Relaxed surfaces of Hf2TiN2 (C2/m)

Miller indices refer to the conventional cell with roughly a = 10.1 Å, b = 4.6 Å, c = 6.2 Å, beta = 113.6°. A slab's termination, or an adsorbate's site, needn't be the most stable one. Unless it was free, the lattice is the bulk crystal's, which may come from another functional.

A (010) slab with N added as an adsorbate (16 Hf, 17 N and 8 Ti atoms), relaxed in RPBE with the first 20 atoms held:
41
Lattice="6.2264 0 0 -2.1221 9.2853 0 0 0 21.9863" pbc="T T F"
N 0.183 1.572 6.199
N 3.609 4.599 6.176
N 0.495 4.686 6.176
N 3.921 7.714 6.199
Ti 5.209 3.272 6.298
Ti -1.105 6.014 6.298
Hf 4.699 0.15 6.352
Hf 1.961 3.068 6.369
Hf 2.143 6.217 6.369
Hf -0.595 9.136 6.352
N 4.695 0.052 8.57
Ti 3.095 1.37 8.56
Hf 0.071 1.629 8.603
N 1.891 3.075 8.576
Hf 3.644 4.489 8.6
Hf 0.461 4.797 8.6
N 2.213 6.21 8.576
Hf 4.033 7.657 8.603
Ti 1.009 7.915 8.56
N -0.59 9.233 8.57
Hf 1.977 3.024 10.847
Hf 4.67 0.154 10.871
N 0.211 1.549 10.922
N 3.543 4.605 10.908
N 0.489 4.682 10.947
Ti -1.117 6.003 10.887
Hf 2.081 6.316 10.891
N 3.953 7.713 10.914
Hf -0.475 9.096 10.884
Ti 5.122 3.216 11.028
Ti 3.331 1.541 13.148
Hf 0.225 1.556 13.096
Hf 3.506 4.565 13.106
Hf 0.419 4.751 13.126
Hf 4.088 7.694 13.12
N 1.889 3.102 13.234
N 4.777 0.042 13.315
N 2.169 6.282 13.28
Ti 1.11 8.001 13.254
N -0.465 9.214 13.315
N 5.053 3.154 13.352

A (010) slab (16 Hf, 16 N and 8 Ti atoms), relaxed in r2SCAN:
40
Lattice="6.1499 0 0 -2.0498 9.1708 0 0 0 21.9264" pbc="T T F"
N 3.585 4.547 7.433
N 0.515 4.624 7.433
N 0.192 1.549 7.467
Ti 5.161 3.229 7.533
Ti -1.061 5.942 7.533
N 3.908 7.622 7.467
Hf 4.631 0.156 7.598
Hf 1.963 3.021 7.615
Hf 2.137 6.15 7.615
Hf -0.531 9.015 7.598
N 4.647 0.05 9.798
Ti 3.055 1.352 9.793
Hf 0.058 1.626 9.834
N 1.878 3.04 9.803
Hf 3.633 4.419 9.834
Hf 0.467 4.751 9.834
N 2.222 6.131 9.803
Hf 4.042 7.545 9.834
Ti 1.046 7.819 9.793
N -0.547 9.121 9.798
Hf 4.567 0.166 12.093
N 0.172 1.545 12.123
Hf 1.992 2.959 12.092
Ti 5.145 3.234 12.134
N 3.553 4.535 12.129
N 0.547 4.636 12.129
Ti -1.045 5.937 12.134
Hf 2.108 6.211 12.092
N 3.928 7.626 12.123
Hf -0.467 9.005 12.093
Hf 0.087 1.564 14.311
Hf 3.569 4.429 14.328
Hf 0.531 4.742 14.328
Hf 4.013 7.606 14.311
Ti 3.039 1.356 14.393
Ti 1.061 7.815 14.393
N 4.615 0.039 14.494
N 1.858 3.036 14.459
N 2.242 6.135 14.459
N -0.515 9.132 14.494

A (010) slab with F added as an adsorbate (1 F, 16 Hf, 16 N and 8 Ti atoms), relaxed in r2SCAN with the first 20 atoms held:
41
Lattice="6.1499 0 0 -2.0498 9.1708 0 0 0 21.9264" pbc="T T F"
N 0.192 1.549 6.217
N 3.585 4.547 6.183
N 0.515 4.624 6.183
N 3.908 7.622 6.217
Hf 4.631 0.156 6.348
Ti 5.161 3.229 6.283
Ti -1.061 5.942 6.283
Hf -0.531 9.015 6.348
Hf 1.963 3.021 6.365
Hf 2.137 6.15 6.365
N 4.647 0.05 8.548
Ti 3.055 1.352 8.543
Ti 1.046 7.819 8.543
N -0.547 9.121 8.548
Hf 0.058 1.626 8.584
N 1.878 3.04 8.553
Hf 3.633 4.419 8.584
Hf 0.467 4.751 8.584
N 2.222 6.131 8.553
Hf 4.042 7.545 8.584
Hf 4.566 0.16 10.824
Hf 1.992 2.966 10.832
Hf 2.109 6.205 10.832
Hf -0.466 9.011 10.824
N 0.172 1.556 10.86
Ti 5.136 3.233 10.921
N 3.547 4.541 10.911
N 0.553 4.63 10.911
Ti -1.036 5.938 10.922
N 3.929 7.615 10.861
Hf 0.098 1.534 13.022
Hf 4.002 7.638 13.023
Ti 3.045 1.36 13.1
Hf 3.595 4.414 13.141
Hf 0.506 4.757 13.141
Ti 1.055 7.81 13.101
N 4.613 0.048 13.224
N 1.859 3.048 13.198
N 2.243 6.122 13.198
N -0.513 9.123 13.224
F -1.024 4.586 14.62

A (010) slab with F added as an adsorbate (1 F, 16 Hf, 16 N and 8 Ti atoms), relaxed in r2SCAN with the first 20 atoms held:
41
Lattice="6.1499 0 0 -2.0498 9.1708 0 0 0 21.9264" pbc="T T F"
N 0.192 1.549 6.217
N 3.585 4.547 6.183
N 0.515 4.624 6.183
N 3.908 7.622 6.217
Hf 4.631 0.156 6.348
Ti 5.161 3.229 6.283
Ti -1.061 5.942 6.283
Hf -0.531 9.015 6.348
Hf 1.963 3.021 6.365
Hf 2.137 6.15 6.365
N 4.647 0.05 8.548
Ti 3.055 1.352 8.543
Ti 1.046 7.819 8.543
N -0.547 9.121 8.548
Hf 0.058 1.626 8.584
N 1.878 3.04 8.553
Hf 3.633 4.419 8.584
Hf 0.467 4.751 8.584
N 2.222 6.131 8.553
Hf 4.042 7.545 8.584
Hf 4.575 0.168 10.843
Hf 1.978 2.952 10.828
Hf -0.451 8.993 10.849
N 0.178 1.54 10.88
Ti 5.148 3.233 10.861
N 3.544 4.535 10.869
N 0.541 4.631 10.891
Ti -1.049 5.936 10.874
Hf 2.092 6.217 10.851
N 3.922 7.621 10.897
Hf 3.525 4.374 13.035
Ti 3.039 1.342 13.146
Hf 0.09 1.585 13.057
Hf 0.501 4.806 13.113
Hf 4.075 7.591 13.08
N 4.64 0.02 13.227
N 1.82 3.04 13.192
N 2.318 6.127 13.203
Ti 1.087 7.804 13.191
N -0.501 9.167 13.229
F -0.234 6.627 14.344

A (010) slab with F added as an adsorbate (1 F, 16 Hf, 16 N and 8 Ti atoms), relaxed in r2SCAN with the first 20 atoms held:
41
Lattice="6.1499 0 0 -2.0498 9.1708 0 0 0 21.9264" pbc="T T F"
N 0.192 1.549 6.217
N 3.585 4.547 6.183
N 0.515 4.624 6.183
N 3.908 7.622 6.217
Hf 4.631 0.156 6.348
Ti 5.161 3.229 6.283
Ti -1.061 5.942 6.283
Hf -0.531 9.015 6.348
Hf 1.963 3.021 6.365
Hf 2.137 6.15 6.365
N 4.647 0.05 8.548
Ti 3.055 1.352 8.543
Ti 1.046 7.819 8.543
N -0.547 9.121 8.548
Hf 0.058 1.626 8.584
N 1.878 3.04 8.553
Hf 3.633 4.419 8.584
Hf 0.467 4.751 8.584
N 2.222 6.131 8.553
Hf 4.042 7.545 8.584
Hf 1.98 2.952 10.834
Hf 2.114 6.214 10.829
Hf -0.471 9.005 10.836
Hf 4.582 0.174 10.853
N 0.182 1.542 10.893
Ti 5.146 3.203 10.939
N 3.553 4.526 10.873
N 0.545 4.629 10.888
Ti -1.044 5.93 10.868
N 3.93 7.624 10.874
Ti 3.043 1.352 13.098
Hf 3.56 4.452 13.053
Hf 0.542 4.77 13.066
Hf 4.018 7.589 13.057
Ti 1.057 7.816 13.139
N 4.603 0.022 13.221
N 1.884 3.051 13.16
N 2.242 6.143 13.196
N -0.51 9.114 13.212
Hf 0.089 1.548 13.307
F -0.007 1.841 15.211
